Relaxed point defects in CoPt2 (I41/amd)

Each is one defect in a periodic cell, named by the atoms that it adds and removes. Nearby atoms may have rearranged, and its site needn't be the most stable one. Unless it was free, the lattice is the bulk crystal's, which may come from another functional.

One interstitial Mg atom (Co36MgPt72, net moment 101.5 μB), relaxed in r2SCAN with the lattice free:
109
Lattice="-11.5565 0 -0.0002 -5.778 5.8055 11.5597 0.0005 23.2222 23.1196" pbc="T T T"
Pt -5.829 2.9 2.891
Pt -11.595 2.901 4.829
Pt -7.759 2.9 4.836
Pt -3.893 2.9 4.834
Co -9.757 4.828 4.84
Co -5.828 4.798 4.849
Co -1.881 4.803 4.838
Co -11.59 4.835 6.678
Co -7.757 4.804 6.735
Co -3.91 4.795 6.743
Pt -9.704 6.743 6.719
Pt -1.958 6.75 6.72
Pt -7.751 6.749 8.618
Pt -3.901 6.745 8.634
Pt -11.604 6.761 8.635
Pt -13.528 4.822 8.716
Pt -9.682 4.817 8.725
Pt -5.827 4.843 8.698
Pt -9.689 8.706 8.719
Pt -5.831 8.706 8.746
Pt -1.949 8.706 8.752
Pt -13.532 6.76 10.613
Pt -9.671 6.766 10.603
Pt -5.831 6.763 10.621
Co -7.754 8.706 10.64
Co -3.9 8.706 10.637
Pt -9.671 10.646 10.603
Pt -5.831 10.649 10.621
Pt -1.975 10.652 10.613
Co -11.602 8.706 10.675
Co -11.602 6.773 12.439
Pt -13.532 8.706 12.443
Pt -9.674 8.706 12.44
Co -11.602 10.639 12.439
Co -15.448 6.789 12.457
Co -7.764 6.784 12.461
Pt -5.827 8.706 12.455
Co -7.764 10.628 12.461
Co -3.892 10.623 12.457
Pt -15.448 8.706 14.443
Pt -7.758 8.706 14.442
Pt -13.519 10.622 14.359
Pt -9.692 10.616 14.351
Pt -5.828 10.627 14.394
Pt -3.915 12.535 14.42
Pt -7.746 12.551 14.44
Pt -11.598 12.63 14.533
Mg -3.876 14.512 16.34
Pt -13.594 12.328 16.4
Pt -9.599 12.282 16.402
Pt -5.849 12.576 16.396
Co -12.555 14.512 16.439
Co -7.782 14.512 16.418
Pt -5.849 16.447 16.396
Co -10.438 14.512 16.509
Pt -11.595 12.655 18.206
Pt -11.595 16.369 18.206
Co -5.888 14.512 18.286
Pt -7.736 16.468 18.28
Pt -3.926 16.475 18.279
Co -13.61 14.512 18.478
Co -9.559 14.512 18.546
Pt -13.529 16.469 20.178
Pt -9.679 16.473 20.194
Pt -5.825 16.457 20.195
Pt -11.605 18.375 20.258
Pt -7.749 18.396 20.276
Pt -3.904 18.401 20.285
Co -13.533 18.379 22.195
Co -9.678 18.377 22.195
Co -5.826 18.382 22.181
Pt -11.598 20.317 22.154
Pt -7.766 20.317 22.184
Pt -3.891 20.317 22.182
Co -9.678 22.257 22.195
Co -5.826 22.253 22.181
Co -1.976 22.255 22.195
Pt -15.479 18.366 24.004
Pt -11.611 18.38 24.014
Pt -7.731 18.365 24.007
Co -13.495 20.317 23.984
Co -9.72 20.317 24
Co -5.822 20.317 23.997
Pt -11.611 22.254 24.014
Pt -7.731 22.269 24.007
Pt -3.922 22.269 24.004
Pt -15.379 20.317 25.799
Pt -7.81 20.317 25.798
Pt -11.633 20.317 25.93
Pt -7.74 24.207 25.919
Pt -3.913 24.212 25.911
Pt -13.524 22.277 25.999
Pt -9.693 22.293 25.979
Pt -11.606 24.202 25.954
Pt -5.819 22.199 26.093
Pt -15.377 22.547 27.962
Pt -7.816 22.501 27.96
Co -13.437 24.22 27.957
Co -9.756 24.196 27.96
Co -5.827 24.225 27.968
Co -11.589 24.188 29.797
Pt -13.52 26.123 29.812
Pt -9.683 26.123 29.815
Pt -5.829 26.123 29.809
Co -15.465 24.228 29.863
Co -7.757 24.219 29.855
Pt -15.455 26.123 31.727
Pt -11.606 26.123 31.727
Pt -7.75 26.123 31.731
